Relaxed surfaces of Ga4GeSb2Se (I-42m)

Miller indices refer to the conventional cell with roughly a = 6.0 Å, c = 12.1 Å. A slab's termination, or an adsorbate's site, needn't be the most stable one. Unless it was free, the lattice is the bulk crystal's, which may come from another functional.

A (110) slab (12 Ga, 3 Ge, 6 Sb and 3 Se atoms), relaxed in r2SCAN+rVV10 with the first 8 atoms held:
24
Lattice="7.2567 0 0 -2.4252 6.8394 0 0 0 24.835" pbc="T T F"
Ga 3.56 2.611 11.327
Sb 3.628 0 11.415
Sb -1.213 3.42 11.415
Ga -1.281 6.031 11.502
Ge 0 0 13.508
Ga 0.013 2.446 13.508
Se 2.416 3.42 13.508
Ga 2.53 6.009 13.508
Sb -1.129 3.292 6.919
Sb 1.351 6.803 6.919
Ga 3.847 2.409 7.811
Ga -0.853 5.729 7.787
Ga 0.063 2.639 9.218
Ga 2.365 5.898 9.218
Se 7.236 0.015 9.346
Ge 2.369 3.453 9.389
Ga -1.277 6.028 15.493
Sb 3.617 0.018 15.628
Sb 6.023 3.424 15.628
Ga 3.504 2.651 15.759
Ga 0.518 2.419 17.297
Ga 2.724 5.543 17.297
Se -2.357 6.791 17.627
Ge 2.739 3.192 18.082

A (102) slab (20 Ga, 5 Ge, 10 Sb and 5 Se atoms), relaxed in r2SCAN+rVV10:
40
Lattice="5.9212 0 0 0 16.7558 0 0 0 22.8601" pbc="T T F"
Ge 3.071 10.425 6.813
Sb 3.124 6.295 6.912
Sb 3.086 14.795 6.879
Se 2.902 2.018 7.354
Ga 1.962 12.505 7.569
Ga 1.808 8.503 7.656
Ga 1.874 4.195 7.788
Ga 1.589 16.671 7.853
Ga 4.238 10.44 9.01
Sb 5.811 12.578 9.197
Ga 4.322 14.758 9.24
Se 5.798 8.339 9.332
Ga 4.372 1.987 9.418
Sb 5.772 4.2 9.391
Ga 4.199 6.323 9.367
Ge 5.73 16.733 9.461
Sb 2.874 10.489 11.295
Ge 2.857 6.286 11.43
Ga 1.438 8.284 11.366
Ga 1.285 12.593 11.43
Se 2.822 14.663 11.43
Ga 1.285 16.734 11.43
Ga 1.438 4.287 11.494
Sb 2.874 2.082 11.566
Ga 4.372 10.584 13.442
Ge 5.73 12.594 13.399
Se 5.798 4.232 13.528
Ga 4.199 6.248 13.494
Sb 5.772 8.371 13.469
Ga 4.322 14.569 13.62
Sb 5.811 16.749 13.663
Ga 4.238 2.131 13.85
Ga 1.589 12.656 15.007
Ga 1.874 8.376 15.072
Ga 1.808 4.068 15.204
Ga 1.962 0.066 15.291
Se 2.902 10.553 15.506
Sb 3.124 6.276 15.948
Ge 3.071 2.146 16.048
Sb 3.086 14.532 15.982

A (101) slab (24 Ga, 6 Ge, 12 Sb and 6 Se atoms), relaxed in r2SCAN+rVV10 with the first 22 atoms held:
48
Lattice="7.2567 0 0 -2.4252 10.8119 0 0 0 30.1713" pbc="T T F"
Ga -0.013 4.938 11.683
Ga 2.403 10.344 11.683
Se 4.841 4.322 12.437
Se 0 9.728 12.437
Ga 1.281 1.117 13.191
Ga 3.697 6.523 13.191
Sb 6.054 0.538 13.761
Sb 1.213 5.944 13.761
Ga 4.727 2.684 14.443
Ga -0.114 8.09 14.443
Ge 2.425 2.159 15.086
Ge 4.841 7.565 15.086
Ga 1.281 4.224 15.728
Ga 3.697 9.63 15.728
Sb 6.054 3.78 16.41
Sb 1.213 9.186 16.41
Ga 2.412 0.611 16.98
Ga 4.828 6.017 16.98
Se 2.425 5.402 17.734
Se -2.416 10.808 17.734
Ga 6.122 2.196 18.488
Ga 1.281 7.602 18.488
Se 2.413 8.67 7.246
Sb 3.391 4.702 8.068
Sb -1.294 10.014 8.055
Ga 1.258 10.401 8.374
Ga 5.604 5.751 8.629
Ga 2.373 7.026 8.977
Ga -0.005 1.061 9.432
Ge 4.863 1.138 9.813
Ge 0.12 6.647 9.933
Ga 3.744 3.255 10.328
Ga -1.183 8.694 10.372
Sb 1.256 2.694 11.05
Sb 3.611 8.069 11.086
Sb 3.609 1.633 19.114
Sb -1.231 6.999 19.087
Ga 4.782 9.21 19.789
Ga 2.425 3.897 19.851
Ge 0.026 3.498 20.238
Ge 2.476 8.622 20.382
Ga 0.862 10.399 20.731
Ga 5.993 5.4 21.2
Ga 0.494 1.539 21.466
Ga 2.113 6.722 21.863
Sb 3.631 4.633 22.088
Sb -1.302 9.971 22.139
Se 0.003 6.555 22.897

A (211) slab (16 Ga, 4 Ge, 8 Sb and 4 Se atoms), relaxed in r2SCAN+rVV10 with the first 12 atoms held:
32
Lattice="7.2567 0 0 0.0095 11.0806 0 0 0 24.1954" pbc="T T F"
Sb 1.213 2.375 10.37
Ga 5.985 3.09 10.757
Se 0.01 9.499 11.016
Ga 4.864 10.4 11.384
Sb 6.054 5.541 11.663
Ga 3.569 6.323 11.887
Ge 4.841 1.584 12.309
Ga 2.54 2.353 12.622
Sb 3.638 8.708 12.955
Ga 1.154 9.423 13.341
Se 2.425 4.75 13.601
Ga 0.023 5.651 13.969
Ge 7.168 10.545 7.015
Sb 6.445 7.883 7.43
Ga 5.264 0.642 8.022
Se 4.988 3.131 8.43
Ga 4.118 7.865 8.564
Sb 3.415 10.289 9.141
Ga 2.849 4.035 9.213
Ga 0.892 11.061 9.237
Ge 2.483 6.396 9.665
Ga 0.059 7.156 9.847
Sb 1.231 0.804 14.351
Ga 6.028 1.706 14.45
Ge 7.032 8.004 14.77
Ga 4.712 8.734 15.369
Ga 3.841 4.515 15.744
Sb 6.394 3.957 15.805
Ga 3.14 1.884 15.907
Se 4.894 0.124 16.165
Ga 1.517 7.605 16.317
Sb 3.752 6.876 17.206
